Relaxed structures: amorphous SiO2/HfO2 with an oxide layer of 75% Ag and 25% Ge

Each slab has the added oxide between SiO2 below and HfO2 above. Learned potentials melted, quenched and relaxed it. DFT then relaxed only its middle, for up to 12 steps.

A slab (Ag6Ge2Hf24O103Si24), relaxed in r2SCAN:
159
Lattice="10.5 0 0 0 10.5 0 0 0 29" pbc="T T F"
O 3.835 1.949 5.399
O 5.42 7.312 5.397
O 4.566 9.791 5.481
O 4.214 4.76 5.645
O 7.179 9.641 5.559
O 2.009 0.063 5.832
O 2.869 7.014 5.936
O 0.617 8.298 5.889
O 9.753 10.49 5.89
Si 3.579 0.453 6.042
O 0.619 5.64 6.024
Si 5.799 8.831 5.963
Si 4.319 6.324 6.141
O 7.817 1.751 6.248
Si 3.627 3.347 6.244
Si 8.202 0.136 6.371
O 2.006 3.444 6.422
Si 0.658 9.84 6.386
O 9.778 3.491 6.532
Si 1.352 7.005 6.485
Si 0.667 4.243 6.855
Si 8.435 2.931 7.232
O 3.978 0.544 7.62
O 4.425 3.103 7.64
O 5.976 8.555 7.556
O 4.625 6.351 7.743
O 7.401 4.099 7.755
O 0.725 9.852 7.995
O 8.092 10.269 7.965
O 1.272 7.04 8.118
Si 4.677 1.736 8.478
O 0.771 4.534 8.453
O 8.822 2.155 8.599
Si 5.634 7.336 8.569
O 6.238 1.427 8.802
Si 7.788 0.97 9.014
O 6.863 6.361 9.019
Si 7.157 4.772 9.241
Si 1.092 5.917 9.259
Si 0.986 9.856 9.581
O 3.794 1.77 9.83
O 4.895 8.033 9.799
O 2.466 9.315 9.946
O 5.936 4.097 10.081
O 2.429 5.911 10.138
O 0.516 0.833 10.201
O 8.46 4.53 10.188
O 10.371 6.24 10.273
O 8.231 0.495 10.484
O 10.26 9.128 10.454
Si 3.836 8.837 10.713
Si 9.737 0.116 10.974
Si 9.535 5.212 11.187
O 4.58 10.186 11.243
Si 4.06 1.235 11.334
Si 5.338 3.982 11.599
Si 2.985 6.15 11.647
O 4.114 5.009 11.762
O 3.438 7.712 11.825
O 5.024 2.411 11.933
O 0.016 4.206 12.008
O 2.746 1.117 12.257
O 8.705 5.921 12.42
O 9.666 0.352 12.552
O 6.337 4.481 12.746
O 1.844 5.919 12.763
O 2.137 3.389 13.313
Si 1.052 4.578 13.257
Ge 7.833 4.842 13.524
O 6.368 8.852 13.604
Si 2.38 1.844 13.66
Ag 8.43 8.216 13.697
Si 10.199 0.281 14.071
O 1.034 1.157 14.25
O 8.377 3.352 14.182
O 0.023 9.188 14.367
O 0.442 4.762 14.723
O 4.508 6.768 14.732
O 3.51 1.705 14.765
O 7.456 5.969 14.806
Ge 5.328 8.373 14.829
O 9.091 0.791 15.131
Ag 1.97 8.8 15.323
O 4.093 9.477 15.416
Hf 7.734 2.173 15.663
Ag 9.766 6.284 15.748
O 6.128 1.14 15.771
Hf 5.777 5.778 15.857
Ag 9.548 8.969 16.215
Hf 4.313 0.768 16.328
O 6.477 3.851 16.27
O 6.27 7.776 16.354
Ag 1.613 3.759 16.474
O 2.985 1.952 17.482
O 8.252 2.397 17.649
O 3.262 5.632 17.748
O 2.597 8.747 17.746
O 0.392 5.604 17.855
O 5.833 5.772 17.916
O 8.244 5.826 17.946
O 8.522 8.948 17.968
O 4.979 10.34 18.109
Hf 7.075 4.101 18.224
Hf 1.849 6.966 18.205
Hf 6.996 7.57 18.289
O 0.397 3.084 18.902
O 0.211 0.461 19.121
Hf 2.108 2.135 19.214
Hf 3.879 9.175 19.238
Hf 9.325 1.998 19.338
O 5.56 3.783 19.384
Hf 4.317 5.43 19.398
Hf 9.651 5.788 19.392
O 0.256 7.569 19.428
O 5.352 7.732 19.359
Ag 5.557 1.472 19.524
Hf 9.676 9.306 19.578
O 8.468 3.931 19.832
O 8.275 0.325 19.943
O 2.932 0.359 19.927
O 2.956 3.869 19.887
O 2.941 7.166 19.878
O 8.279 7.348 19.939
O 1.364 2.1 21.524
O 6.609 2.116 21.522
O 1.367 5.603 21.525
O 6.612 5.606 21.523
O 1.36 9.109 21.518
O 6.611 9.104 21.515
O 3.888 2.11 21.722
O 9.137 2.11 21.717
O 3.891 5.607 21.718
O 9.143 5.604 21.712
O 3.888 9.109 21.71
O 9.134 9.105 21.722
Hf 2.772 0.358 22.004
Hf 8.025 0.358 22.004
Hf 2.775 3.858 22.01
Hf 8.021 3.858 22.007
Hf 2.775 7.359 22.002
Hf 8.024 7.353 22.004
Hf 0.109 2.105 23.106
Hf 5.359 2.11 23.108
Hf 0.108 5.604 23.105
Hf 5.36 5.609 23.108
Hf 0.111 9.105 23.103
Hf 5.358 9.108 23.099
O 1.402 0.353 23.478
O 4.212 0.356 23.529
O 6.651 0.36 23.471
O 9.462 0.359 23.531
O 1.402 3.854 23.48
O 4.211 3.861 23.539
O 6.653 3.861 23.482
O 9.461 3.858 23.534
O 1.402 7.36 23.472
O 4.212 7.362 23.529
O 6.652 7.358 23.475
O 9.462 7.351 23.531

A slab (Ag6Ge2Hf24O103Si24), relaxed in r2SCAN:
159
Lattice="10.5 0 0 0 10.5 0 0 0 29" pbc="T T F"
O 3.696 0.195 5.455
O 1.957 2.213 5.493
O 0.95 10.071 5.542
O 6.264 9.827 5.655
O 7.103 7.134 5.829
O 8.821 9.131 5.838
Si 2.177 0.62 5.915
O 6.562 4.452 5.923
O 9.173 5.46 5.919
O 1.336 4.87 6.009
O 0.394 7.495 6.17
Si 5.102 0.3 6.312
O 3.919 3.954 6.268
Si 7.304 8.705 6.283
Si 10.387 9.056 6.326
O 5.554 1.892 6.431
Si 2.313 3.588 6.359
Si 7.601 5.665 6.366
Si 0.138 5.901 6.52
Si 5.445 3.518 6.726
O 2.238 0.575 7.524
O 4.855 10.169 7.796
O 2.057 3.175 7.907
O 6.982 8.707 7.897
O 10.259 9.547 7.869
O 7.612 5.646 7.988
O 0.058 5.784 8.134
O 5.776 3.847 8.316
Si 1.889 1.726 8.591
O 4.657 7.613 8.701
Si 5.565 8.991 8.662
O 0.335 1.472 8.988
Si 6.919 4.729 9.12
Si 10.296 10.442 9.197
O 1.946 7.115 9.396
Si 0.773 5.977 9.636
O 2.927 1.518 9.753
O 7.769 3.516 9.771
Si 3.52 7.278 9.843
O 8.792 10.468 9.803
O 5.856 9.51 10.171
O 6.542 5.769 10.281
O 1.565 4.715 10.427
O 3.894 5.784 10.365
O 0.807 9.893 10.418
O 10.169 6.339 10.781
O 3.614 8.505 10.936
Si 3.24 1.726 11.297
Si 7.675 3.062 11.329
Si 2.988 4.794 11.266
Si 8.526 0.361 11.357
Si 4.801 9.555 11.41
O 7.368 1.462 11.5
O 3.564 3.281 11.487
O 4.297 0.595 11.641
O 9.955 1.125 11.768
Si 0.773 0.154 11.858
O 9.079 3.468 11.917
Si 6.631 5.54 11.89
O 1.832 1.401 12.126
O 6.506 3.91 12.084
O 8.515 9.572 12.31
O 8.076 6.01 12.408
Si 9.698 6.118 12.362
O 5.446 6.337 12.582
O 2.984 5.385 12.768
O 5.461 9.177 12.809
Hf 0.097 2.96 13.062
O 0.023 5.012 13.232
O 9.938 7.484 13.2
O 0.538 9.753 13.153
Si 9.567 9.022 13.462
Si 4.204 6.107 13.628
O 3.577 7.543 14.041
O 9.443 1.946 14.308
Ge 4.507 9.027 14.3
O 3.426 10.342 14.551
O 1.246 2.951 14.777
O 4.835 5.267 14.816
O 8.97 9.269 14.91
Ag 7.102 2.217 15.161
Ag 3.777 1.782 15.503
O 5.664 8.733 15.536
Ge 10.445 2.347 15.798
Ag 0.303 5.596 15.781
Ag 8.33 7.079 15.831
Ag 1.86 9.613 15.878
O 9.405 3.652 16.321
Hf 5.251 4.858 16.748
O 3.766 3.565 16.774
O 0.174 0.989 16.88
O 0.218 8.674 16.915
Hf 8.999 9.923 16.924
O 6.749 3.583 16.997
O 8.027 1.164 17.12
O 6.79 6.287 17.357
O 4.155 6.706 17.354
Hf 5.654 8.155 17.413
O 7.583 8.715 17.614
O 3.233 1.239 17.753
O 0.272 6.221 17.943
Hf 8.419 3.009 18
O 0.15 3.151 18.462
O 4.805 9.476 18.538
Hf 3.584 3.033 18.724
Hf 0.361 8.257 18.835
O 4.931 4.633 18.863
O 9.628 9.937 18.874
Ag 6.836 0.421 19.123
Hf 0.289 1.125 19.16
O 8.587 4.685 19.198
O 1.64 9.886 19.211
Hf 3.501 0.176 19.34
O 2.33 4.632 19.284
Hf 3.688 6.202 19.262
Hf 7.461 6.306 19.285
Hf 0.313 4.916 19.356
O 4.973 1.893 19.681
O 8.947 1.917 19.731
O 5.561 7.149 19.696
O 9.072 7.352 19.738
O 2.077 1.951 19.841
O 1.981 7.276 19.752
O 0.21 0.716 21.39
O 3.707 0.716 21.389
O 7.212 0.716 21.389
O 0.212 5.965 21.388
O 3.715 5.967 21.389
O 7.216 5.966 21.386
O 0.215 3.244 21.587
O 3.716 3.243 21.589
O 7.218 3.245 21.586
O 0.215 8.493 21.584
O 3.715 8.495 21.583
O 7.213 8.494 21.581
Hf 1.964 2.132 21.875
Hf 5.467 2.134 21.874
Hf 8.965 2.131 21.875
Hf 1.965 7.383 21.871
Hf 5.464 7.382 21.869
Hf 8.964 7.382 21.868
Hf 0.215 4.718 22.975
Hf 3.716 4.718 22.976
Hf 7.218 4.721 22.974
Hf 0.213 9.968 22.974
Hf 3.713 9.969 22.974
Hf 7.213 9.966 22.973
O 1.962 0.763 23.348
O 5.461 0.764 23.345
O 1.966 6.013 23.344
O 5.467 6.014 23.343
O 8.964 6.017 23.346
O 8.963 0.764 23.35
O 1.964 3.571 23.403
O 5.468 3.574 23.4
O 8.966 3.575 23.4
O 1.964 8.823 23.396
O 5.464 8.822 23.397
O 8.962 8.823 23.393

A slab (Ag6Ge2Hf24O103Si24), relaxed in r2SCAN:
159
Lattice="10.5 0 0 0 10.5 0 0 0 29" pbc="T T F"
O 8.274 3.358 5.439
O 6.327 1.685 5.52
O 5.627 4.313 5.754
O 10.084 5.055 5.848
O 4.597 10.316 5.88
O 1.891 0.118 5.979
Si 6.782 3.162 6.01
O 0.167 2.249 6.153
Si 9.652 3.538 6.294
O 1.067 7.062 6.301
O 9.02 7.674 6.32
O 9.786 10.264 6.279
Si 5.993 0.391 6.448
O 7.184 9.766 6.382
O 3.271 8.268 6.52
O 3.303 5.57 6.595
Si 3.222 9.884 6.6
Si 0.534 0.724 6.682
Si 10.114 6.482 6.658
Si 8.67 9.215 6.81
Si 4.653 4.762 7.019
Si 2.508 6.942 7.012
O 6.888 3.154 7.638
O 4.352 3.371 7.856
O 9.363 3.619 7.878
O 5.704 0.952 7.972
O 5.41 5.811 7.985
O 9.987 6.098 8.25
O 3.261 10.345 8.152
O 0.81 0.624 8.312
Si 5.638 2.513 8.445
O 8.748 9.251 8.432
O 2.224 7.022 8.605
Si 9.175 4.836 8.916
O 6.569 7.898 8.93
Si 2.168 0.381 9.201
O 7.698 5.417 9.18
Si 6.348 6.304 9.185
O 2.766 1.874 9.551
Si 7.578 9.045 9.61
O 2.924 4.613 9.691
O 5.834 2.805 10.009
Si 2.333 6.1 10.021
O 7.09 10.468 10.055
Ag 8.459 1.607 10.152
O 9.481 4.112 10.339
Si 2.688 3.178 10.459
O 0.819 5.806 10.531
Ag 0.233 8.536 10.52
O 1.809 10.062 10.486
O 5.604 6.054 10.581
O 8.174 8.261 10.932
O 1.252 3.247 11.18
Si 0.241 4.498 11.283
O 3.016 6.619 11.431
Si 5.374 2.896 11.554
O 3.782 3.021 11.642
Si 6.108 5.753 12.077
O 6.018 4.158 12.336
O 7.639 6.133 12.32
O 10.103 7.359 12.329
Si 8.534 7.503 12.331
Ag 2.516 9.381 12.289
O 5.939 1.64 12.358
O 8.459 2.637 12.754
O 10.387 4.656 12.834
O 5.065 6.474 13.069
Si 3.438 6.642 13.052
O 7.856 0.163 13.179
Si 7.267 1.64 13.272
Ge 9.613 3.449 13.806
O 2.998 8.002 13.777
O 8.054 8.108 13.792
O 2.838 5.399 14.01
Ag 0.769 7.669 14.176
Ge 8.48 9.647 14.434
O 0.21 2.388 14.611
O 10.187 10.03 14.62
O 6.848 2.082 14.779
O 8.637 4.412 14.888
Ag 6.016 4.548 15.062
Si 3.115 5.313 15.636
O 4.474 6.176 15.911
O 10.043 6.546 15.88
O 7.647 10.047 15.932
Hf 0.225 0.929 15.974
Si 8.857 5.462 16.092
O 3.167 3.808 16.287
O 7.427 6.204 16.308
Hf 7.001 1.322 16.599
O 2.149 6.305 16.592
O 9.135 1.876 16.782
O 1.93 1.2 17.117
O 5.173 0.709 17.182
O 10.335 9.737 17.229
O 5.806 3.161 17.304
Hf 0.475 7.645 17.328
O 5.445 8.604 17.313
Hf 3.813 7.433 17.439
O 9.137 4.577 17.458
O 2.228 8.777 17.466
Hf 3.814 2.236 17.559
Hf 6.923 7.275 17.903
O 8.972 7.66 18.106
O 5.074 6.2 18.429
O 7.683 0.725 18.57
Hf 9.161 2.339 18.747
Ag 2.201 4.755 18.692
O 0.609 6.334 18.814
Hf 1.753 10.291 18.826
Hf 5.825 4.399 18.929
Hf 9.069 9.652 18.902
Hf 5.276 9.972 18.913
O 3.585 0.725 19.079
O 10.441 0.856 19.18
Hf 9.403 5.481 19.224
O 7.381 5.852 19.221
O 4.012 3.398 19.25
O 3.913 8.592 19.392
O 7.125 8.807 19.387
O 7.485 3.288 19.484
O 0.008 3.628 19.453
O 0.391 8.8 19.478
O 2.062 4.654 21.078
O 5.563 4.658 21.079
O 9.054 4.659 21.08
O 2.062 9.903 21.073
O 5.563 9.906 21.074
O 9.053 9.907 21.074
O 2.065 2.128 21.268
O 5.567 2.13 21.274
O 9.064 2.131 21.272
O 2.064 7.377 21.27
O 5.564 7.379 21.274
O 9.063 7.38 21.272
Hf 0.315 3.243 21.56
Hf 3.815 3.243 21.56
Hf 7.314 3.248 21.563
Hf 0.315 8.491 21.556
Hf 3.816 8.492 21.557
Hf 7.314 8.497 21.56
Hf 2.065 0.655 22.656
Hf 5.565 0.657 22.66
Hf 9.063 0.658 22.658
Hf 2.064 5.906 22.66
Hf 5.565 5.907 22.664
Hf 9.063 5.908 22.663
O 0.313 4.612 23.031
O 3.814 4.612 23.033
O 7.312 4.614 23.041
O 0.312 9.862 23.026
O 3.814 9.861 23.028
O 7.313 9.863 23.036
O 0.316 1.803 23.085
O 3.814 1.802 23.086
O 7.316 1.805 23.086
O 0.315 7.054 23.086
O 3.814 7.054 23.087
O 7.316 7.056 23.088

A slab (Ag6Ge2Hf24O103Si24), relaxed in r2SCAN:
159
Lattice="10.5 0 0 0 10.5 0 0 0 29" pbc="T T F"
O 10.432 10.447 5.234
O 2.629 0.649 5.335
O 0.204 5.222 5.332
O 7.85 9.579 5.358
O 0.784 2.546 5.513
O 2.8 4.302 5.452
O 8.093 5.905 5.523
O 5.471 4.987 5.564
O 6.049 7.687 5.717
O 9.876 7.841 5.686
O 5.212 10.276 5.731
Si 1.084 0.961 5.816
Si 1.238 4.073 5.914
Si 9.383 9.387 5.928
O 4.524 2.376 6.048
Si 6.55 6.152 6.03
Si 9.622 6.257 6.033
Si 4.257 4.004 6.147
Si 6.425 9.243 6.115
Si 4.026 0.804 6.204
O 1.032 0.646 7.404
O 1.184 4.244 7.526
O 9.28 9.691 7.533
O 6.723 6.075 7.625
O 3.598 0.367 7.737
O 4.113 4.438 7.705
O 9.85 6.064 7.652
O 6.734 9.429 7.718
Si 2.177 0.593 8.526
Si 0.467 5.274 8.546
Si 8.024 10.09 8.481
O 7.815 1.216 8.572
O 5.628 2.714 8.851
O 4.836 7.685 8.898
Si 5.993 6.673 8.969
Si 4.762 4.069 9.135
O 1.607 6.221 9.227
O 2.23 1.949 9.359
Si 6.95 2.151 9.6
O 1.792 9.924 9.592
O 10.445 4.371 9.797
O 5.612 5.248 9.766
O 7.305 7.096 9.918
O 8.022 9.623 10.006
O 7.89 3.352 10.228
O 3.727 3.731 10.367
Si 2.833 2.464 10.745
Si 1.829 6.673 10.756
O 6.401 1.358 10.939
O 0.829 7.905 11.024
Si 1.072 9.488 10.956
O 3.318 7.108 11.159
Si 0.515 4.136 11.291
O 10.145 10.132 11.278
Si 7.311 6.98 11.494
Si 8.628 9.64 11.477
O 3.624 1.329 11.6
O 1.544 2.932 11.608
Si 8.154 3.974 11.711
O 1.289 5.492 11.772
O 7.82 5.519 11.957
O 8.287 8.171 12.122
O 9.72 3.835 12.198
O 5.848 7.179 12.206
O 1.948 9.909 12.246
Si 4.311 7.644 12.297
O 4.438 9.307 12.384
O 8.065 0.266 12.519
Si 6.922 1.449 12.475
Si 3.384 0.052 12.56
O 7.364 2.997 12.732
O 3.653 7.078 13.693
O 6.021 1.144 13.771
Ag 6.322 9.304 13.989
O 3.344 0.474 14.115
Ag 0.444 4.778 14.336
Ag 1.882 8.226 14.529
Ag 3.383 5.045 14.768
Ag 9.637 0.505 14.965
Ge 3.062 1.869 15.108
O 1.673 2.906 15.136
O 4.434 2.968 15.11
O 8.602 5.392 15.061
O 8.278 2.27 15.335
Ag 4.572 7.61 15.5
Hf 6.267 2.187 15.606
O 0.818 9.741 15.576
O 7.474 8.647 15.68
Hf 8.636 7.05 16.123
O 0.067 7.069 16.154
Hf 8.737 3.888 16.404
O 6.686 3.826 16.739
O 2.873 1.208 16.775
O 5.621 0.823 16.909
O 0.199 4.404 16.901
O 0.263 1.347 17.123
O 2.724 4.719 17.129
Hf 1.53 2.916 17.418
O 2.164 8.101 17.388
O 5.208 8.212 17.365
Hf 6.852 9.57 17.44
Hf 1.47 10.09 17.374
Hf 1.292 6.216 17.504
O 8.188 0.422 17.71
O 8.334 5.73 17.68
O 8.351 8.224 18.064
O 8.554 3.078 18.402
Hf 4.476 1.219 18.689
O 5.528 5.69 18.75
Hf 3.765 8.127 18.685
O 3.18 10.07 18.724
Hf 9.579 1.284 18.755
O 3.077 2.712 18.812
Hf 7.07 4.348 18.924
Hf 3.908 4.598 18.888
O 2.804 6.325 19.047
O 5.581 2.957 19.102
O 0.059 6.457 19.094
O 0.311 10.043 19.092
O 0.545 2.737 19.2
Ge 8.852 6.974 19.156
O 5.814 10.074 19.228
O 7.672 6.151 20.091
O 4.376 8.041 20.648
O 9.549 1.017 20.845
O 9.53 7.995 20.795
O 9.705 4.54 20.936
O 4.316 4.767 20.861
O 1.616 8.075 20.924
O 4.428 1.109 20.981
O 1.693 4.613 20.983
O 1.633 0.956 21.069
Hf 0.793 2.82 21.211
Hf 0.586 6.275 21.23
Hf 5.62 9.769 21.217
O 6.888 4.313 21.273
Hf 0.504 9.771 21.294
Hf 5.829 6.139 21.4
O 6.864 8.165 21.444
O 6.939 0.681 21.869
Hf 3.103 8.047 22.338
Hf 5.74 2.618 22.359
Hf 8.467 4.499 22.457
Hf 3.223 4.748 22.492
Hf 8.525 7.84 22.495
Hf 3.155 0.861 22.591
Hf 8.7 1.161 22.59
O 2.379 2.825 22.661
O 9.963 2.824 22.737
O 9.773 6.251 22.799
O 1.96 6.365 22.828
O 4.452 6.577 22.774
O 4.398 9.584 22.787
O 7.333 6.191 22.918
O 1.848 9.708 22.9
O 9.371 9.736 22.943
O 7.551 2.771 23.299
O 4.911 4.104 23.279
O 4.681 1.551 23.599

A slab (Ag6Ge2Hf24O103Si24), relaxed in r2SCAN:
159
Lattice="10.5 0 0 0 10.5 0 0 0 29" pbc="T T F"
O 8.019 7.15 5.378
O 6.321 9.27 5.484
O 5.318 6.712 5.63
O 8.17 0.663 5.834
O 4.869 4.063 5.771
O 5.598 1.404 6.005
O 0.346 6.641 6.026
Si 6.573 7.713 5.956
O 3.066 2.214 6.184
Si 6.651 0.181 6.27
O 2.818 5.676 6.277
O 0.367 1.914 6.422
Si 4.449 5.534 6.371
Si 9.285 6.987 6.417
Si 4.62 2.615 6.503
O 8.524 3.012 6.603
Si 9.27 1.555 6.699
O 1.88 10.378 6.749
Si 1.857 1.486 6.981
Si 1.638 6.504 7.027
O 9.398 8.479 7.069
O 8.886 5.684 7.299
O 2.342 7.92 7.347
O 6.735 7.722 7.576
Si 8.494 4.187 7.715
O 6.513 10.289 7.869
O 9.37 0.597 8.022
O 4.791 5.529 7.966
Si 1.972 9.331 7.982
O 4.869 2.918 8.105
Si 9.541 9.507 8.325
O 7.057 4.287 8.416
O 1.124 5.967 8.494
O 2.27 1.735 8.569
O 9.59 3.572 8.743
Si 6.81 8.898 8.686
Si 5.484 4.293 8.76
O 0.569 9.319 8.818
O 3.149 9.835 8.974
O 8.331 9.03 9.31
Si 2.773 0.713 9.785
O 5.774 8.722 9.857
O 2.897 4.896 10.049
Si 1.497 5.67 10.025
Si 9.587 3.88 10.367
O 5.33 4.354 10.376
O 1.473 0.506 10.729
O 0.4 4.715 10.708
O 4.013 0.903 10.887
O 1.538 7.032 10.877
O 9.616 2.446 11.045
O 8.315 4.772 10.992
O 4.416 6.788 10.96
Si 4.085 5.207 11.106
Si 5.455 7.954 11.235
O 9.547 7.279 11.592
O 6.839 7.265 11.742
Ag 6.412 2.551 11.868
Ag 8.494 9.287 11.871
Ge 8.234 6.214 12.001
O 7.929 0.779 12.146
Si 0.624 7.343 12.201
O 4.819 9.119 12.181
Si 1.223 10.464 12.231
Si 4.17 0.105 12.352
Si 9.219 1.691 12.43
O 0.728 8.962 12.377
O 3.716 4.809 12.572
O 0.107 0.918 12.91
O 2.668 0.062 12.986
O 5.085 0.879 13.441
O 0.867 6.444 13.437
O 8.807 2.75 13.551
O 8.176 6.079 13.698
Ag 4.98 4.026 13.873
Ag 1.511 1.5 15.041
O 6.016 2.731 15.032
Si 5.216 1.288 15.061
Ag 1.281 5.37 15.21
Si 8.322 5.96 15.302
Hf 8.122 2.488 15.409
O 8.329 4.387 15.603
O 3.749 1.129 15.729
O 6.514 0.54 15.805
O 9.817 1.418 15.833
Ag 6.781 8.858 15.805
O 6.995 6.685 15.974
O 9.608 6.654 16.005
O 1.147 4.728 17.428
O 8.057 2.393 17.51
O 1.485 2.115 17.564
O 5.101 4.668 17.608
O 1.333 10.131 17.627
Hf 10.214 0.989 17.734
O 8.398 10.246 17.749
O 4.96 2.068 17.793
Hf 10.265 6.123 17.846
O 4.92 10.061 17.756
Hf 3.206 1.018 17.889
Hf 6.426 6.066 17.872
O 1.647 7.233 17.888
O 4.587 7.191 17.911
O 8.356 5.285 18.002
Hf 6.61 0.96 18.057
Ge 3.099 6.554 18.596
O 6.797 7.809 18.959
O 9.985 7.804 18.985
Hf 1.343 3.559 19.073
O 10.058 2.482 19.175
Hf 4.944 3.534 19.218
Hf 8.344 3.664 19.225
Hf 1.346 8.946 19.215
Hf 4.924 8.842 19.26
Hf 8.419 9.01 19.292
O 3.12 2.533 19.381
O 3.081 5.079 19.543
O 6.693 2.442 19.571
O 3.101 10.299 19.609
O 6.545 5.025 19.725
O 10.249 5.002 19.67
O 6.617 10.235 19.728
O 10.178 10.262 19.69
O 3.115 7.836 19.824
O 1.382 3.894 21.35
O 1.377 9.145 21.344
O 4.887 9.146 21.346
O 8.382 9.148 21.345
O 4.877 3.896 21.352
O 8.387 3.898 21.352
O 1.386 1.173 21.533
O 4.88 1.174 21.538
O 8.383 1.173 21.538
O 1.383 6.42 21.542
O 4.882 6.422 21.54
O 8.38 6.423 21.541
Hf 3.132 0.056 21.823
Hf 6.632 0.057 21.826
Hf 10.134 0.054 21.825
Hf 3.132 5.303 21.835
Hf 6.631 5.306 21.832
Hf 10.131 5.304 21.835
Hf 1.384 2.638 22.931
Hf 4.881 2.639 22.933
Hf 8.385 2.639 22.931
Hf 1.382 7.889 22.929
Hf 4.883 7.891 22.929
Hf 8.382 7.893 22.93
O 3.128 3.929 23.308
O 6.632 3.932 23.303
O 10.136 3.932 23.309
O 3.13 9.18 23.291
O 6.634 9.185 23.301
O 10.131 9.184 23.3
O 3.132 1.486 23.358
O 6.632 1.492 23.354
O 10.136 1.489 23.351
O 3.134 6.74 23.361
O 6.63 6.743 23.358
O 10.13 6.742 23.358

A slab (Ag6Ge2Hf24O103Si24), relaxed in r2SCAN:
159
Lattice="10.5 0 0 0 10.5 0 0 0 29" pbc="T T F"
O 5.676 0.878 5.357
O 5.989 3.707 5.49
O 4.788 8.552 5.573
O 7.83 5.786 5.765
O 5.156 6.067 6.12
Si 5.959 2.256 6.24
O -0.001 6.681 6.212
Si 5.198 10.013 6.176
Si 6.423 5.077 6.266
O 2.629 6.923 6.252
Si 4.192 7.309 6.479
O 2.158 2.069 6.634
O 1.403 4.589 6.629
Si 8.938 6.659 6.62
O 8.448 8.192 6.613
O 8.978 0.225 6.848
O 3.774 10.405 6.846
O 7.445 2.252 6.863
Si 1.363 6.176 6.952
O 10.113 2.678 7.155
O 6.44 9.789 7.198
O 4.737 2.256 7.34
Si 1.163 3.161 7.316
Si 3.377 1.341 7.43
Si 8.029 9.513 7.406
Si 8.837 1.728 7.46
O 6.666 4.734 7.86
O 8.926 6.031 8.13
O 4.245 7.67 8.077
O 1.363 6.406 8.58
O 6.693 7.176 8.701
Si 7.486 5.762 8.814
O 2.813 1.052 8.927
O 1.645 3.34 8.871
O 8.263 9.516 9.016
O 8.643 1.626 9.068
Si 5.213 7.354 9.318
Si 2.627 2.464 9.808
Si 8.375 0.311 10.014
O 10.306 4.462 10.04
Si 0.719 5.748 9.983
O 4.666 5.97 9.972
O 3.798 3.53 10.195
O 7.747 5.437 10.347
O 5.385 8.381 10.551
O 10.207 6.847 10.738
O 7.005 0.69 10.844
Si 3.66 5.043 10.819
O 2.131 5.581 10.849
O 9.65 0.104 11.008
O 2.16 1.958 11.292
Ag 10.048 2.833 11.347
Si 8.719 6.407 11.26
O 4.317 0.359 11.372
O 7.875 7.796 11.442
Si 6.352 8.124 11.854
O 1.708 10.049 11.904
Si 5.857 0.442 11.971
Si 2.866 0.665 12.052
Si 0.089 10.134 12.284
O 4.105 5.008 12.395
O 8.643 5.588 12.651
O 6.277 9.527 12.659
O 5.834 6.93 12.773
O 10.202 8.738 12.919
O 5.732 1.539 13.178
Ag 1.479 7.49 13.203
O 0.008 0.924 13.288
Ag 2.244 3.519 13.371
Si 4.623 6.142 13.493
O 3.189 1.078 13.607
O 8.953 3.062 13.633
Si 9.348 4.652 13.72
O 0.445 4.917 13.723
O 3.449 7.124 13.958
Si 4.643 1.271 14.405
Ge 9.603 1.68 14.585
Ag 9.225 8.284 14.714
O 5.212 5.39 14.798
O 5.148 10.399 15.131
O 8.317 0.713 15.2
O 9.027 5.177 15.234
O 4.466 2.452 15.499
O 2.314 4.572 15.544
O 0.283 2.208 15.743
Hf 0.536 5.416 15.775
Ag 3.385 8.246 15.846
Hf 6.896 10.111 16.087
Ag 7.284 4.57 16.192
O 0.841 7.247 16.244
O 7.849 8.238 16.286
Hf 4.07 4.898 16.361
O 6.288 1.085 17.342
Hf 1.286 2.526 17.447
O 5.692 3.996 17.506
O 0.181 4.392 17.489
O 2.828 1.119 17.563
Hf 4.612 2.137 17.613
O 3.047 3.634 17.842
O 3.719 6.142 17.796
O 2.601 8.95 17.758
O 9.811 9.474 17.779
O 6.509 9.228 17.892
Ge 7.892 7.992 18.143
Hf 0.787 8.126 18.072
O 9.381 6.926 18.408
O 6.755 6.672 18.574
O 0.432 1.549 18.819
Hf 3.018 10.235 19.226
Hf 6.427 4.943 19.261
Hf 2.835 5.134 19.326
Hf 10.072 5.208 19.292
O 1.256 6.496 19.264
Hf 6.366 0.089 19.353
Hf 9.683 0.145 19.384
O 4.643 1.246 19.393
O 8.028 1.166 19.451
O 8.242 4.263 19.681
O 1.189 3.979 19.815
O 8.108 9.025 19.763
O 4.619 9.243 19.843
O 1.116 9.401 19.806
O 4.622 4.247 19.884
O 2.897 5.179 21.451
O 6.395 5.182 21.451
O 9.888 5.183 21.452
O 2.896 10.429 21.452
O 6.396 10.433 21.453
O 9.889 10.434 21.453
O 2.901 2.653 21.643
O 6.401 2.656 21.649
O 9.9 2.658 21.649
O 2.902 7.904 21.645
O 6.402 7.906 21.649
O 9.899 7.908 21.649
Hf 1.151 3.77 21.936
Hf 4.651 3.771 21.936
Hf 8.149 3.773 21.938
Hf 1.151 9.02 21.936
Hf 4.652 9.02 21.937
Hf 8.149 9.023 21.94
Hf 2.901 1.184 23.036
Hf 6.401 1.185 23.039
Hf 9.9 1.187 23.038
Hf 2.901 6.433 23.034
Hf 6.401 6.433 23.038
Hf 9.9 6.436 23.037
O 1.147 5.141 23.404
O 4.65 5.14 23.407
O 8.146 5.143 23.41
O 1.147 10.391 23.406
O 4.651 10.39 23.408
O 8.146 10.394 23.413
O 1.153 2.332 23.462
O 4.649 2.332 23.463
O 8.152 2.335 23.464
O 1.153 7.581 23.462
O 4.65 7.582 23.463
O 8.152 7.585 23.465
